Relaxed structures: Im-3m Na(110) on P6/mmm NbAu2(10-10)

4 cells of Na(110) on 4 of NbAu2(10-10), with [1-11] along [1-216]; the film is strained by +3.7% and −1.0% in the plane and −1.2% along its normal. The learned potential PET-MAD placed the film on the substrate, for up to three pairs of terminations. DFT then relaxed up to 6 Å on each side of the interface, with the rest of the substrate held and the rest of the film rigid, and the same atoms of each slab alone.

The interface (Au24Na16Nb12), relaxed in r2SCAN+rVV10:
52
Lattice="5.467 4.6504 0 -5.467 4.6504 0 0 0 34.56" pbc="T T F"
Au -1.362 2.32 6.531
Au 1.371 2.32 6.531
Au -1.362 6.971 6.531
Au 1.371 6.971 6.531
Nb -5.466 4.649 7.904
Nb -2.733 4.649 7.904
Nb 0.001 4.649 7.904
Nb 2.734 4.649 7.904
Au -1.364 2.323 9.246
Au 1.37 2.323 9.246
Au -1.364 6.974 9.246
Au 1.37 6.974 9.246
Au -4.1 4.649 10.565
Au -1.366 4.649 10.565
Au 1.367 4.649 10.565
Au 4.101 4.649 10.565
Nb -2.733 2.325 11.901
Nb 0 2.325 11.901
Nb 2.733 2.325 11.901
Nb 0 6.976 11.901
Au -4.096 4.633 13.25
Au 1.367 4.618 13.251
Au -1.37 4.677 13.252
Au 4.094 4.673 13.251
Au 1.362 2.299 14.598
Au -1.373 2.363 14.584
Au 1.366 6.94 14.568
Au -1.369 7.002 14.593
Nb -0.002 0.003 15.835
Nb -0.004 4.655 15.896
Nb 2.707 4.612 15.983
Nb -2.719 4.68 15.993
Au -1.398 2.051 17.294
Au 1.331 2.434 17.333
Au -1.358 6.876 17.328
Au 1.376 7.219 17.273
Na -5.438 4.631 19.075
Na -1.516 4.095 19.174
Na 1.703 5.226 19.176
Na -2.751 6.952 19.881
Na 0.568 3.05 22.433
Na 3.466 5.264 22.397
Na -0.431 6.49 22.375
Na -3.314 4.253 22.451
Na 0.075 0.14 25.377
Na 2.809 2.465 25.377
Na -1.292 3.628 25.377
Na 1.442 5.953 25.377
Na 0.759 3.05 28.297
Na -3.342 4.213 28.297
Na 3.492 5.376 28.297
Na -0.608 6.538 28.297

The strained slab of Im-3m Na(110) alone (Na16), relaxed in r2SCAN+rVV10:
16
Lattice="5.467 4.6504 0 -5.467 4.6504 0 0 0 22.4" pbc="T T F"
Na 0.068 0.158 6.936
Na 2.806 2.482 6.935
Na -1.294 3.649 6.931
Na 1.44 5.972 6.932
Na 0.751 3.063 9.698
Na -3.345 4.23 9.698
Na 3.482 5.39 9.702
Na -0.611 6.553 9.7
Na 0.075 0.161 12.638
Na 2.808 2.486 12.638
Na -1.292 3.648 12.638
Na 1.441 5.974 12.638
Na 0.758 3.071 15.558
Na -3.342 4.234 15.558
Na 3.492 5.396 15.558
Na -0.609 6.559 15.558

The interface (Au24Na16Nb12), relaxed in r2SCAN+rVV10:
52
Lattice="5.467 4.6504 0 -5.467 4.6504 0 0 0 33.6" pbc="T T F"
Nb -2.732 2.332 6.535
Nb 0.002 2.332 6.535
Nb 2.735 2.332 6.535
Nb 0.002 6.982 6.535
Au -4.101 4.657 7.327
Au -1.368 4.657 7.327
Au 1.365 4.657 7.327
Au 4.099 4.657 7.327
Au -1.364 2.33 8.968
Au 1.37 2.33 8.968
Au -1.364 6.98 8.968
Au 1.37 6.98 8.968
Nb 0.001 0.002 10.273
Nb -2.733 4.652 10.273
Nb 0.001 4.652 10.273
Nb 2.734 4.652 10.273
Au -1.367 2.325 11.618
Au 1.367 2.325 11.618
Au -1.367 6.976 11.618
Au 1.367 6.976 11.618
Au -4.101 4.65 12.913
Au -1.367 4.649 12.916
Au 1.365 4.649 12.92
Au 4.098 4.65 12.914
Nb 2.729 2.324 14.343
Nb 2.728 6.977 14.341
Nb -0.002 2.322 14.361
Nb -0.003 6.979 14.364
Au -4.096 4.646 15.59
Au 4.088 4.642 15.59
Au -1.357 4.661 15.597
Au 1.356 4.659 15.603
Au -1.39 2.32 17.011
Au 1.359 2.331 17.029
Au -1.375 6.985 17.057
Au 1.347 6.977 17.059
Na 0.008 0.014 18.25
Na -2.589 4.67 18.264
Na 2.551 4.666 18.363
Na -0.087 3.051 19.493
Na -0.055 6.377 19.711
Na -2.854 2.922 21.226
Na -3.179 6.582 21.178
Na 4.635 4.668 21.473
Na -0.179 2.782 24.064
Na -4.279 3.945 24.064
Na 2.554 5.108 24.064
Na -1.546 6.27 24.064
Na 1.871 2.205 26.984
Na -2.229 3.368 26.984
Na 4.605 4.53 26.984
Na 0.504 5.693 26.984

The interface (Au24Na16Nb12), relaxed in r2SCAN+rVV10:
52
Lattice="5.467 4.6504 0 -5.467 4.6504 0 0 0 35.84" pbc="T T F"
Au -4.09 4.651 6.976
Au -1.356 4.651 6.976
Au 1.377 4.651 6.976
Au 4.111 4.651 6.976
Au -1.362 2.325 8.339
Au 1.371 2.325 8.339
Au -1.362 6.975 8.339
Au 1.371 6.975 8.339
Nb 0.005 0.005 9.623
Nb -2.729 4.655 9.623
Nb 0.005 4.655 9.623
Nb 2.738 4.655 9.623
Au -1.368 2.326 11.014
Au 1.366 2.326 11.014
Au -1.368 6.976 11.014
Au 1.366 6.976 11.014
Au -4.1 4.65 12.303
Au -1.367 4.65 12.303
Au 1.367 4.65 12.303
Au 4.1 4.65 12.303
Nb 0.059 2.325 13.713
Nb 2.671 2.327 13.713
Nb 0.059 6.976 13.715
Nb 2.671 6.977 13.715
Au 1.364 4.645 14.973
Au -4.103 4.658 14.973
Au -1.37 4.652 14.969
Au 4.097 4.651 14.967
Au 1.363 6.977 16.533
Au -1.367 2.328 16.552
Au 1.363 2.327 16.564
Au -1.375 6.975 16.554
Nb -0.009 9.29 17.448
Nb -2.74 4.634 17.455
Nb -0.001 4.669 17.45
Nb 2.735 4.663 17.451
Na -0.996 2.403 19.731
Na -1.766 6.907 19.743
Na -4.261 4.234 20.513
Na 1.475 5.092 20.504
Na 4.096 4.775 23.127
Na 1.411 2.396 23.212
Na -2.462 3.513 23.299
Na -0.013 6.138 23.364
Na -0.607 3.053 26.242
Na -4.707 4.216 26.242
Na 2.126 5.378 26.242
Na -1.974 6.541 26.242
Na 1.443 2.476 29.162
Na -2.657 3.638 29.162
Na 4.177 4.801 29.162
Na 0.076 5.964 29.162
